Relaxed structures from a DFT study of an adlayer of CH3CH(CH3)O on Al-terminated γ-TiAl(110)

They can include metastable forms and reference structures, such as a clean host or a free molecule. Learned potentials proposed many of the starting structures, and made any amorphous part.

A slab (Al48C30H70O10Ti36), relaxed in rev-vdW-DF2 with the first 48 atoms held:
194
Lattice="12.1905 0 0 -4.0635 11.2331 0 0 0 27.5" pbc="T T F"
Al 0 1.404 6
Al 4.064 1.404 6
Al 8.127 1.404 6
Al 0 4.212 6
Al 4.064 4.212 6
Al 8.127 4.212 6
Al 0 7.021 6
Al 4.064 7.021 6
Al 8.127 7.021 6
Al 0 9.829 6
Al 4.064 9.829 6
Al 8.127 9.829 6
Ti 2.032 0 7.404
Ti 6.095 0 7.404
Ti 10.159 0 7.404
Ti 2.032 2.808 7.404
Ti 6.095 2.808 7.404
Ti 10.159 2.808 7.404
Ti -2.032 5.617 7.404
Ti 2.032 5.617 7.404
Ti 6.095 5.617 7.404
Ti -2.032 8.425 7.404
Ti 2.032 8.425 7.404
Ti 6.095 8.425 7.404
Al 0 1.404 8.808
Al 4.064 1.404 8.808
Al 8.127 1.404 8.808
Al 0 4.212 8.808
Al 4.064 4.212 8.808
Al 8.127 4.212 8.808
Al 0 7.021 8.808
Al 4.064 7.021 8.808
Al 8.127 7.021 8.808
Al 0 9.829 8.808
Al 4.064 9.829 8.808
Al 8.127 9.829 8.808
Ti 2.032 0 10.212
Ti 6.095 0 10.212
Ti 10.159 0 10.212
Ti 2.032 2.808 10.212
Ti 6.095 2.808 10.212
Ti 10.159 2.808 10.212
Ti -2.032 5.617 10.212
Ti 2.032 5.617 10.212
Ti 6.095 5.617 10.212
Ti -2.032 8.425 10.212
Ti 2.032 8.425 10.212
Ti 6.095 8.425 10.212
Al -0.018 1.395 11.624
Al 8.177 1.385 11.647
Al 0.006 4.229 11.611
Al 4.012 4.206 11.624
Al 8.161 4.215 11.574
Al 8.131 6.995 11.636
Al -0.02 9.846 11.609
Al 4.11 9.804 11.64
Al 8.091 9.835 11.599
Al 4.035 1.378 11.676
Al 4.074 7.04 11.691
Al -0.013 7.077 11.659
Ti 6.153 0.021 12.914
Ti 6.146 2.803 12.884
Ti 1.989 2.724 12.994
Ti 10.159 2.859 12.993
Ti 6.133 5.509 13.027
Ti -1.955 5.677 12.97
Ti 1.957 5.664 13.001
Ti 6.227 8.376 13.028
Ti -2.153 8.525 13.029
Ti 1.968 8.479 13.077
Ti -2.171 11.154 13.136
Ti 10.261 0.022 13.159
Al 8.315 4.216 14.214
Al 0.054 9.927 14.243
Al 4.232 10.011 14.283
Al 0.125 4.258 14.418
Al -0.03 1.493 14.514
H 6.954 1.611 14.5
O 5.305 3.677 14.498
Al 4.038 6.829 14.483
H -1.204 7.339 14.524
Al 3.511 4.167 14.598
O -3.113 9.203 14.746
H 5.25 0.885 14.816
H 9.465 6.366 15.011
Al 2.792 1.323 15.234
Al 9.249 1.419 15.246
C 6.084 1.516 15.221
Al 7.047 6.625 15.156
Al 1.015 6.94 15.232
Al 7.437 10.062 15.223
C -1.977 7.136 15.329
O 3.89 8.501 15.31
C 5.601 2.881 15.669
O 0.056 2.93 15.816
O 4.062 5.503 15.923
C -2.595 8.419 15.85
H 6.508 0.969 16.067
H -1.394 6.666 16.13
H 4.633 2.738 16.194
H 7.579 3.501 16.29
H -0.593 9.088 16.377
H 2.038 10.114 16.409
H 10.043 4.406 16.543
H 8.727 8.163 16.471
C 6.527 3.576 16.604
H 6.25 4.62 16.704
C 3.55 8.633 16.725
C -1.639 9.213 16.695
H -1.902 10.271 16.674
H 3.684 10.77 16.699
H 1.625 4.682 16.779
O 8.777 1.68 16.949
O 7.293 6.447 16.869
H 2.751 7.909 16.904
O 2.977 1.249 17.002
H -0.587 5.127 17.044
O 0.755 7.213 16.986
C 2.967 9.983 16.982
O 7.423 9.975 17.012
H 10.826 2.2 17.104
C -0.609 2.995 17.118
H 2.867 3.452 17.103
C -1.308 4.322 17.249
H 5.263 7.423 17.222
C 3.564 5.481 17.294
H 5.536 9.146 17.339
C 2.5 4.446 17.398
H 3.114 6.451 17.478
C 4.792 8.362 17.521
H 6.478 3.096 17.581
H 9.206 6.375 17.581
H -1.685 8.861 17.726
H 0.443 10.352 17.655
H 4.814 1.648 17.812
H 11.143 0.52 17.947
H 1.296 2.344 17.909
C 8.176 6.323 17.971
H 1.412 0.18 18.054
H 6.466 0.93 18.065
C 3.87 1.161 18.11
H 8.284 4.148 18.121
H 2.759 10.078 18.052
H 5.509 5.834 18.236
C 7.462 10.757 18.211
H 8.948 0.139 18.285
C 8.63 1.188 18.289
C 0.353 2.751 18.274
H 10.517 4.451 18.274
H 2.194 4.375 18.442
C 4.604 5.244 18.384
H -1.484 6.78 18.389
C 0.704 6.878 18.379
H 7.959 8.404 18.377
H 4.877 4.185 18.468
H 0.924 5.806 18.479
C 0.109 10.952 18.505
H 4.573 8.312 18.598
C 8.061 5.016 18.741
C 7.195 1.225 18.817
H 0.532 3.669 18.846
C -3.314 10.901 18.753
C 7.946 7.466 18.931
H -0.782 10.485 18.939
H -0.045 2.028 18.987
C -0.663 7.098 19.032
H 2.757 7.438 19.019
H -2.907 9.91 18.992
H 10.515 1.844 19.236
H 6.928 2.218 19.207
H 3.193 2.939 19.244
H 7.069 4.896 19.196
C 1.709 7.645 19.249
H 1.531 8.725 19.169
H 5.618 9.943 19.212
H 4.152 5.543 19.346
H -0.814 8.15 19.312
H 0.893 10.94 19.275
C 3.4 1.877 19.387
C 9.44 1.934 19.351
H 9.177 2.993 19.37
H 6.958 7.356 19.404
C 6.641 10.254 19.427
H 8.793 5.053 19.564
H 0.725 0.238 19.694
H 7.117 0.518 19.659
H 8.708 7.485 19.726
H 2.509 1.397 19.81
H 7.143 9.432 19.944
H -0.711 6.499 19.957
H 4.208 1.796 20.132
H 6.594 11.084 20.143
H 9.178 1.516 20.335
H 1.545 7.357 20.3

A slab (Al48C30H70O10Ti36), relaxed in rev-vdW-DF2 with the first 48 atoms held:
194
Lattice="12.1905 0 0 -4.0635 11.2331 0 0 0 27.5" pbc="T T F"
Al 0 1.404 6
Al 4.064 1.404 6
Al 8.127 1.404 6
Al 0 4.212 6
Al 4.064 4.212 6
Al 8.127 4.212 6
Al 0 7.021 6
Al 4.064 7.021 6
Al 8.127 7.021 6
Al 0 9.829 6
Al 4.064 9.829 6
Al 8.127 9.829 6
Ti 2.032 0 7.404
Ti 6.095 0 7.404
Ti 10.159 0 7.404
Ti 2.032 2.808 7.404
Ti 6.095 2.808 7.404
Ti 10.159 2.808 7.404
Ti -2.032 5.617 7.404
Ti 2.032 5.617 7.404
Ti 6.095 5.617 7.404
Ti -2.032 8.425 7.404
Ti 2.032 8.425 7.404
Ti 6.095 8.425 7.404
Al 0 1.404 8.808
Al 4.064 1.404 8.808
Al 8.127 1.404 8.808
Al 0 4.212 8.808
Al 4.064 4.212 8.808
Al 8.127 4.212 8.808
Al 0 7.021 8.808
Al 4.064 7.021 8.808
Al 8.127 7.021 8.808
Al 0 9.829 8.808
Al 4.064 9.829 8.808
Al 8.127 9.829 8.808
Ti 2.032 0 10.212
Ti 6.095 0 10.212
Ti 10.159 0 10.212
Ti 2.032 2.808 10.212
Ti 6.095 2.808 10.212
Ti 10.159 2.808 10.212
Ti -2.032 5.617 10.212
Ti 2.032 5.617 10.212
Ti 6.095 5.617 10.212
Ti -2.032 8.425 10.212
Ti 2.032 8.425 10.212
Ti 6.095 8.425 10.212
Al -0.012 1.388 11.616
Al 4.045 1.4 11.638
Al 0.003 4.231 11.604
Al 4.024 4.227 11.624
Al 8.172 4.199 11.577
Al 8.127 6.991 11.628
Al -0.02 9.817 11.591
Al 4.095 9.82 11.633
Al 8.098 9.821 11.599
Al 8.179 1.359 11.679
Al 4.069 7.016 11.68
Al -0.03 7.099 11.694
Ti 6.044 0.016 12.937
Ti 6.161 2.798 12.872
Ti 6.149 8.383 12.944
Ti 2.002 2.741 12.972
Ti 10.204 2.816 13.002
Ti -1.958 5.651 12.97
Ti 1.925 5.67 12.995
Ti -2.077 11.169 12.99
Ti 6.215 5.536 13.055
Ti 2.049 8.475 13.111
Ti -2.301 8.491 13.153
Ti 6.271 11.207 13.209
Al 8.365 4.176 14.219
Al -0.032 9.826 14.213
Al 4.226 10.052 14.273
H 6.979 1.606 14.419
Al 0.138 4.222 14.437
Al 0.058 1.434 14.51
O 5.336 3.718 14.466
Al 4.082 6.847 14.461
Al 3.525 4.16 14.561
H -1.383 7.125 14.722
H 5.303 0.825 14.846
Al 2.854 1.283 15.145
Al 7.381 6.779 15.082
O 8.627 8.448 15.058
C 6.127 1.523 15.167
Al 0.982 6.982 15.215
Al 9.313 1.413 15.273
O 3.84 8.52 15.264
Al 7.428 9.994 15.311
C 5.621 2.886 15.614
H 9.648 6.025 15.576
C -1.897 6.911 15.709
O 0.118 2.866 15.829
O 4.038 5.514 15.856
H 6.611 1.033 16.019
H 4.646 2.729 16.124
C -2.631 8.139 16.159
H -0.705 9.16 16.195
H 7.595 3.453 16.278
H -1.1 6.653 16.408
H -2.122 10.246 16.361
H 2.056 10.167 16.412
C 6.537 3.563 16.566
H 6.298 4.62 16.64
C -1.728 9.255 16.597
H 10.092 4.254 16.663
C 3.545 8.654 16.692
H 3.718 10.79 16.691
H 1.605 4.692 16.755
O 7.383 6.359 16.808
O 3.034 1.152 16.913
H 2.741 7.944 16.893
O 8.844 1.682 16.978
H 2.855 3.463 17.046
O 0.815 7.269 16.991
H 8.911 7.929 17.002
C 2.99 10.012 16.97
H 10.946 2.052 17.126
H -0.543 4.995 17.149
H 5.3 7.457 17.09
O 7.47 9.889 17.096
C -0.512 2.869 17.151
C 3.552 5.496 17.231
C -1.242 4.172 17.346
H 5.527 9.178 17.318
C 2.493 4.455 17.354
H 3.096 6.464 17.411
H 6.45 3.088 17.543
C 4.806 8.365 17.452
H 4.91 1.508 17.648
H 0.422 10.205 17.628
H -1.617 9.18 17.677
H 9.19 6.248 17.772
H 1.411 2.202 17.881
H 11.226 0.435 18.042
C 3.959 1.072 17.995
C 8.117 6.191 18.017
H 2.798 10.095 18.044
H 6.538 0.948 18.085
H 8.285 4.016 18.131
H 5.516 5.851 18.108
H 1.483 0.003 18.153
H 8.998 0.12 18.294
C 8.699 1.175 18.313
C 0.479 2.609 18.277
C 4.614 5.27 18.296
C 7.511 10.66 18.3
H 4.883 4.211 18.38
H 10.601 4.269 18.382
H 2.211 4.383 18.406
H -1.478 6.836 18.394
C 0.721 6.911 18.376
H 0.89 5.827 18.465
H 4.604 8.245 18.527
H 7.761 8.252 18.463
C 0.164 10.875 18.452
C 7.968 4.861 18.742
C 7.266 1.238 18.84
H 0.677 3.518 18.856
C -3.264 10.752 18.855
H 0.092 1.88 18.99
C -0.647 7.188 19.008
C 7.775 7.3 18.992
H 2.791 7.38 19.021
H -0.714 10.477 18.975
H 3.359 2.909 19.075
H 6.952 4.689 19.117
H -2.899 9.743 19.096
H 7.014 2.241 19.214
H -0.784 8.259 19.213
H 1.615 8.706 19.217
H 0.992 10.878 19.174
H 10.603 1.798 19.26
C 3.549 1.851 19.255
H 4.194 5.581 19.268
C 1.752 7.618 19.266
H 5.627 9.891 19.252
C 9.528 1.889 19.386
H 9.271 2.948 19.441
H 6.776 7.137 19.425
C 6.653 10.171 19.495
H 8.631 4.915 19.621
H 7.172 0.542 19.69
H 2.659 1.408 19.721
H 0.797 0.092 19.796
H 8.504 7.341 19.819
H 4.375 1.78 19.981
H -0.702 6.656 19.971
H 7.12 9.331 20.017
H 6.612 10.997 20.216
H 1.584 7.306 20.309
H 9.271 1.444 20.36

A slab (Al48C30H70O10Ti36), relaxed in rev-vdW-DF2 with the first 48 atoms held:
194
Lattice="12.1905 0 0 -4.0635 11.2331 0 0 0 27.5" pbc="T T F"
Al 0 1.404 6
Al 4.064 1.404 6
Al 8.127 1.404 6
Al 0 4.212 6
Al 4.064 4.212 6
Al 8.127 4.212 6
Al 0 7.021 6
Al 4.064 7.021 6
Al 8.127 7.021 6
Al 0 9.829 6
Al 4.064 9.829 6
Al 8.127 9.829 6
Ti 2.032 0 7.404
Ti 6.095 0 7.404
Ti 10.159 0 7.404
Ti 2.032 2.808 7.404
Ti 6.095 2.808 7.404
Ti 10.159 2.808 7.404
Ti -2.032 5.617 7.404
Ti 2.032 5.617 7.404
Ti 6.095 5.617 7.404
Ti -2.032 8.425 7.404
Ti 2.032 8.425 7.404
Ti 6.095 8.425 7.404
Al 0 1.404 8.808
Al 4.064 1.404 8.808
Al 8.127 1.404 8.808
Al 0 4.212 8.808
Al 4.064 4.212 8.808
Al 8.127 4.212 8.808
Al 0 7.021 8.808
Al 4.064 7.021 8.808
Al 8.127 7.021 8.808
Al 0 9.829 8.808
Al 4.064 9.829 8.808
Al 8.127 9.829 8.808
Ti 2.032 0 10.212
Ti 6.095 0 10.212
Ti 10.159 0 10.212
Ti 2.032 2.808 10.212
Ti 6.095 2.808 10.212
Ti 10.159 2.808 10.212
Ti -2.032 5.617 10.212
Ti 2.032 5.617 10.212
Ti 6.095 5.617 10.212
Ti -2.032 8.425 10.212
Ti 2.032 8.425 10.212
Ti 6.095 8.425 10.212
Al -0.019 1.397 11.624
Al 8.176 1.383 11.65
Al 0.005 4.23 11.611
Al 4.014 4.207 11.623
Al 8.161 4.213 11.574
Al 8.132 6.994 11.633
Al -0.02 9.844 11.61
Al 4.11 9.805 11.641
Al 8.091 9.837 11.598
Al 4.037 1.378 11.672
Al 4.075 7.042 11.692
Al -0.014 7.078 11.661
Ti 6.146 0.019 12.917
Ti 6.145 2.801 12.886
Ti 1.992 2.727 12.992
Ti 10.16 2.857 12.993
Ti 6.133 5.512 13.021
Ti -1.957 5.675 12.971
Ti 1.96 5.663 13.003
Ti 6.23 8.377 13.022
Ti -2.161 8.525 13.035
Ti 1.969 8.477 13.078
Ti -2.162 11.163 13.122
Ti 10.262 0.024 13.162
Al 8.312 4.206 14.213
Al 0.046 9.918 14.245
Al 4.235 10.011 14.283
Al 0.126 4.258 14.417
Al -0.024 1.494 14.509
H 6.955 1.607 14.497
O 5.296 3.661 14.502
Al 4.038 6.828 14.483
H -1.213 7.337 14.532
Al 3.509 4.17 14.603
H 5.261 0.861 14.823
O -3.146 9.17 14.752
H 9.467 6.343 15.011
Al 2.79 1.314 15.232
C 6.09 1.503 15.221
Al 7.039 6.583 15.165
Al 1.013 6.941 15.231
Al 7.438 10.079 15.233
Al 9.249 1.426 15.25
C -1.984 7.12 15.334
O 3.889 8.5 15.308
C 5.592 2.863 15.67
O 0.063 2.929 15.814
O 4.066 5.503 15.929
C -2.618 8.394 15.857
H 6.523 0.965 16.067
H -1.397 6.654 16.134
H 4.623 2.71 16.189
H 7.561 3.498 16.302
H -0.621 9.075 16.384
H 2.04 10.117 16.407
H 10.041 4.39 16.542
H 8.708 8.129 16.478
C 6.508 3.562 16.612
H 6.221 4.603 16.715
C 3.55 8.633 16.722
C -1.669 9.199 16.698
H -1.934 10.257 16.667
H 3.688 10.769 16.699
H 1.629 4.674 16.784
O 7.285 6.434 16.879
H 2.751 7.91 16.902
O 2.972 1.237 17
O 8.778 1.684 16.954
H -0.593 5.118 17.048
O 0.753 7.213 16.985
C 2.969 9.984 16.98
O 7.427 9.974 17.019
H 10.837 2.186 17.1
C -0.604 2.986 17.116
H 2.878 3.45 17.108
C -1.311 4.309 17.25
H 5.264 7.424 17.217
C 3.564 5.482 17.299
H 5.535 9.146 17.338
C 2.506 4.442 17.403
H 3.108 6.451 17.478
C 4.792 8.361 17.518
H 6.458 3.079 17.588
H 9.2 6.354 17.584
H 0.431 10.33 17.643
H -1.718 8.857 17.732
H 4.816 1.624 17.799
H 1.303 2.339 17.909
H 11.144 0.515 17.96
C 8.171 6.306 17.978
H 1.413 0.171 18.071
H 6.469 0.926 18.073
C 3.872 1.143 18.102
H 8.272 4.131 18.128
H 2.76 10.078 18.05
H 5.506 5.843 18.247
C 7.462 10.752 18.222
H 8.951 0.138 18.284
C 8.633 1.187 18.292
C 0.358 2.746 18.272
H 10.512 4.432 18.274
H 2.2 4.369 18.447
C 4.6 5.254 18.395
H -1.485 6.77 18.386
C 0.703 6.876 18.377
H 7.966 8.39 18.384
H 4.874 4.196 18.487
H 0.924 5.804 18.476
C 0.106 10.933 18.495
H 4.573 8.309 18.595
C 8.053 5 18.748
C 7.2 1.221 18.824
H 0.536 3.666 18.842
C -3.317 10.895 18.77
C 7.949 7.451 18.938
H -0.784 10.469 18.935
H -0.04 2.024 18.987
C -0.665 7.093 19.029
H 2.755 7.441 19.017
H -2.911 9.906 19.016
H 10.521 1.84 19.239
H 6.932 2.213 19.217
H 3.212 2.925 19.238
H 7.061 4.883 19.204
C 1.706 7.644 19.248
H 1.525 8.724 19.169
H 5.612 9.94 19.214
H -0.82 8.145 19.306
H 0.896 10.918 19.258
C 3.413 1.862 19.381
C 9.445 1.928 19.357
H 9.182 2.987 19.382
H 4.144 5.559 19.353
H 6.96 7.347 19.411
C 6.636 10.244 19.432
H 8.786 5.035 19.57
H 0.719 0.237 19.709
H 7.124 0.512 19.665
H 8.711 7.466 19.733
H 2.52 1.388 19.808
H 7.134 9.416 19.944
H -0.712 6.497 19.956
H 4.223 1.776 20.123
H 6.592 11.069 20.155
H 9.186 1.506 20.339
H 1.543 7.355 20.298

A slab (Al48C36H84O12Ti36), relaxed in rev-vdW-DF2 with the first 48 atoms held:
216
Lattice="12.1905 0 0 -4.0635 11.2331 0 0 0 27.5" pbc="T T F"
Al 0 1.404 6
Al 4.064 1.404 6
Al 8.127 1.404 6
Al 0 4.212 6
Al 4.064 4.212 6
Al 8.127 4.212 6
Al 0 7.021 6
Al 4.064 7.021 6
Al 8.127 7.021 6
Al 0 9.829 6
Al 4.064 9.829 6
Al 8.127 9.829 6
Ti 2.032 0 7.404
Ti 6.095 0 7.404
Ti 10.159 0 7.404
Ti 2.032 2.808 7.404
Ti 6.095 2.808 7.404
Ti 10.159 2.808 7.404
Ti -2.032 5.617 7.404
Ti 2.032 5.617 7.404
Ti 6.095 5.617 7.404
Ti -2.032 8.425 7.404
Ti 2.032 8.425 7.404
Ti 6.095 8.425 7.404
Al 0 1.404 8.808
Al 4.064 1.404 8.808
Al 8.127 1.404 8.808
Al 0 4.212 8.808
Al 4.064 4.212 8.808
Al 8.127 4.212 8.808
Al 0 7.021 8.808
Al 4.064 7.021 8.808
Al 8.127 7.021 8.808
Al 0 9.829 8.808
Al 4.064 9.829 8.808
Al 8.127 9.829 8.808
Ti 2.032 0 10.212
Ti 6.095 0 10.212
Ti 10.159 0 10.212
Ti 2.032 2.808 10.212
Ti 6.095 2.808 10.212
Ti 10.159 2.808 10.212
Ti -2.032 5.617 10.212
Ti 2.032 5.617 10.212
Ti 6.095 5.617 10.212
Ti -2.032 8.425 10.212
Ti 2.032 8.425 10.212
Ti 6.095 8.425 10.212
Al -0.011 1.416 11.586
Al 4.053 1.416 11.586
Al 8.116 1.416 11.586
Al -0.011 7.032 11.586
Al 4.053 7.032 11.586
Al 8.116 7.032 11.586
Al -0.012 4.224 11.651
Al 4.052 4.224 11.65
Al 8.115 4.224 11.651
Al -0.012 9.841 11.651
Al 4.052 9.841 11.651
Al 8.115 9.841 11.651
Ti 2.057 2.874 13.07
Ti 6.119 2.874 13.071
Ti 10.183 2.874 13.071
Ti -2.016 5.6 13.07
Ti 2.048 5.601 13.07
Ti 6.111 5.601 13.071
Ti -2.008 8.49 13.071
Ti 2.057 8.491 13.071
Ti 6.12 8.491 13.071
Ti -2.016 11.217 13.07
Ti 2.048 11.217 13.071
Ti 6.111 11.218 13.071
Al -0.155 1.436 14.174
Al 3.908 1.435 14.174
Al 7.971 1.436 14.174
Al -0.155 7.052 14.174
Al 3.908 7.052 14.175
Al 7.971 7.052 14.174
O 1.567 1.461 14.707
O 5.63 1.459 14.707
O 9.693 1.459 14.709
O -2.497 7.075 14.707
O 1.567 7.076 14.707
O 5.63 7.077 14.709
Al -0.691 4.113 15.109
Al 3.375 4.114 15.107
Al 7.435 4.113 15.109
Al -0.691 9.73 15.108
Al 3.373 9.73 15.109
Al 7.437 9.731 15.109
H 1.41 4.83 15.793
H 5.475 4.832 15.797
H 9.536 4.829 15.794
H -2.653 10.448 15.795
H 1.41 10.447 15.795
H 5.474 10.446 15.796
C 1.856 1.276 16.124
C 5.919 1.275 16.125
C 9.982 1.275 16.126
C -2.208 6.891 16.124
C 1.855 6.891 16.125
C 5.92 6.894 16.126
H 2.958 1.276 16.188
H 7.021 1.275 16.189
H 11.084 1.275 16.19
H -1.106 6.89 16.188
H 2.957 6.891 16.19
H 7.022 6.894 16.189
C 1.209 0.02 16.513
C 5.271 0.018 16.513
C 9.335 0.018 16.514
H 0.143 0.22 16.495
H 4.206 0.217 16.496
H 8.27 0.217 16.497
C 1.208 5.634 16.513
C 5.273 5.637 16.515
C 9.335 5.634 16.513
H 0.142 5.834 16.495
H 4.208 5.836 16.497
H 8.269 5.834 16.495
H 1.5 3.305 16.759
H 5.562 3.304 16.758
H 9.624 3.303 16.761
H -2.564 8.92 16.758
H 1.498 8.92 16.759
H 5.563 8.922 16.762
C 1.286 2.291 17.044
C 5.347 2.29 17.043
C 9.411 2.289 17.046
O -0.689 4.032 16.958
O 3.376 4.035 16.957
O 7.439 4.032 16.958
C -2.779 7.906 17.043
C 1.283 7.905 17.044
C 5.35 7.908 17.046
O -0.689 9.65 16.958
O 3.375 9.648 16.958
O 7.44 9.651 16.958
H 0.211 2.167 17.132
H 4.272 2.167 17.129
H 8.336 2.165 17.134
H 0.208 7.782 17.13
H 4.275 7.783 17.134
H 8.337 7.783 17.13
H 1.425 5.326 17.523
H 5.491 5.331 17.526
H 9.553 5.327 17.523
H -2.637 10.946 17.523
H 1.426 10.944 17.524
H 5.49 10.944 17.525
H 1.712 2.109 18.037
H 5.771 2.108 18.037
H 9.837 2.107 18.039
H -2.354 7.724 18.036
H 1.707 7.724 18.038
H 5.777 7.726 18.039
H 3.147 0.794 18.166
H 7.206 0.793 18.166
H 11.273 0.794 18.167
H -0.919 6.41 18.165
H 3.142 6.411 18.167
H 7.213 6.41 18.166
C -0.955 4.237 18.334
C 3.11 4.238 18.333
C 7.173 4.236 18.334
C -0.955 9.854 18.333
C 3.108 9.853 18.334
C 7.175 9.854 18.334
H 2.024 4.098 18.47
H 6.087 4.1 18.47
H 10.15 4.098 18.471
H -2.041 9.717 18.469
H 2.023 9.714 18.47
H 6.09 9.716 18.471
C 3.405 0.018 18.883
C 7.466 0.017 18.883
C 11.534 0.018 18.884
C -0.659 5.634 18.883
C 3.403 5.635 18.883
C 7.47 5.633 18.884
H 0.396 0.157 19.168
H 4.458 0.155 19.168
H 8.519 0.156 19.168
H -0.555 2.228 19.186
H 3.515 2.229 19.182
H 7.565 2.227 19.187
H 0.394 5.773 19.167
H 4.456 5.775 19.168
H 8.523 5.769 19.17
H -0.56 7.845 19.185
H 3.509 7.844 19.186
H 7.577 7.845 19.184
C -0.352 3.277 19.378
C 3.713 3.278 19.377
C 7.772 3.275 19.378
C -0.355 8.893 19.377
C 3.711 8.893 19.378
C 7.778 8.893 19.377
H 0.73 3.405 19.509
H 4.794 3.411 19.512
H 8.855 3.399 19.509
H 0.727 9.019 19.509
H 4.793 9.023 19.51
H 8.859 9.023 19.511
H 2.8 0.175 19.791
H 6.861 0.173 19.791
H 10.929 0.174 19.792
H -1.264 5.791 19.791
H 2.799 5.791 19.792
H 6.865 5.791 19.791
H -0.824 3.531 20.342
H 3.237 3.528 20.34
H 7.302 3.531 20.342
H -0.827 9.148 20.34
H 3.238 9.147 20.341
H 7.304 9.145 20.341
